Relaxed point defects in WCo7 (P-6m2)

Each is one defect in a periodic cell, named by the atoms that it adds and removes. Nearby atoms may have rearranged, and its site needn't be the most stable one. Unless it was free, the lattice is the bulk crystal's, which may come from another functional.

One interstitial Si atom (Co63SiW9, net moment 88.9 μB), relaxed in r2SCAN with the lattice free:
73
Lattice="-0.0059 -8.7228 0.0001 7.5572 -4.3563 -0.0002 -0.0004 -0.0003 12.4544" pbc="T T T"
Co 3.74 -6.562 0.045
Si 7.553 -4.361 0.004
Co 3.797 -10.87 0.059
Co 6.314 -10.881 0.077
Co 2.438 -8.749 0.075
W 5.038 -8.704 0.085
Co 1.195 -6.596 0.075
Co 6.321 -6.52 0.065
Co 0.038 -4.359 0.059
W 2.534 -4.367 0.085
Co 5.067 -4.348 0.065
Co 1.287 -2.174 0.077
Co 6.375 -12.336 2.045
Co 5 -5.835 2.023
Co 0.057 -1.394 2.045
Co 1.272 -7.987 2.109
Co 3.734 -8.015 2.092
Co 6.361 -8 2.093
Co 2.479 -5.841 2.092
Co 3.806 -3.574 2.093
Co 2.577 -10.19 2.183
Co 5.055 -10.237 2.15
Co 0.017 -5.755 2.183
Co 1.215 -3.586 2.15
Co 6.423 -6.562 3.945
Co 5.082 -4.239 3.945
Co 3.696 -6.587 3.99
Co 3.799 -10.87 4.237
Co 6.314 -10.881 4.167
Co 2.505 -8.714 4.179
W 5.06 -8.69 4.197
Co 1.259 -6.556 4.179
Co 0.039 -4.357 4.237
W 2.558 -4.355 4.197
Co 1.287 -2.174 4.167
W 0.002 -8.72 4.335
Co 5.058 -5.801 5.533
Co 2.526 -10.155 6.17
Co 0.022 -5.817 6.17
Co 5.074 -10.137 6.281
Co 1.273 -7.986 6.335
Co 3.757 -7.934 6.297
Co 6.349 -7.913 6.304
Co 2.56 -5.861 6.297
Co 7.54 -5.873 6.326
Co 1.311 -3.619 6.281
Co 3.875 -3.628 6.304
Co 6.237 -3.616 6.326
Co 5.079 -5.789 7.659
Co 3.785 -10.727 8.26
Co 6.339 -10.712 8.323
Co 0.156 -4.44 8.26
Co 1.445 -2.237 8.323
Co 2.39 -8.816 8.381
W 5.051 -8.541 8.406
Co 1.113 -6.605 8.381
W 2.682 -4.438 8.406
W 7.426 -4.434 8.387
Co 3.346 -6.79 8.579
Co 6.783 -6.786 8.664
Co 5.067 -3.815 8.664
Co 5.032 -10.236 10.418
Co 1.314 -7.963 10.445
W 5.01 -5.829 10.403
Co 1.204 -3.606 10.418
Co 3.738 -8.052 10.522
Co 6.339 -8.063 10.535
Co -0.005 -5.793 10.47
Co 2.449 -5.819 10.522
Co 3.74 -3.561 10.535
Co 2.54 -1.467 10.47
Co 6.368 -12.296 10.554
Co 0.089 -1.419 10.554
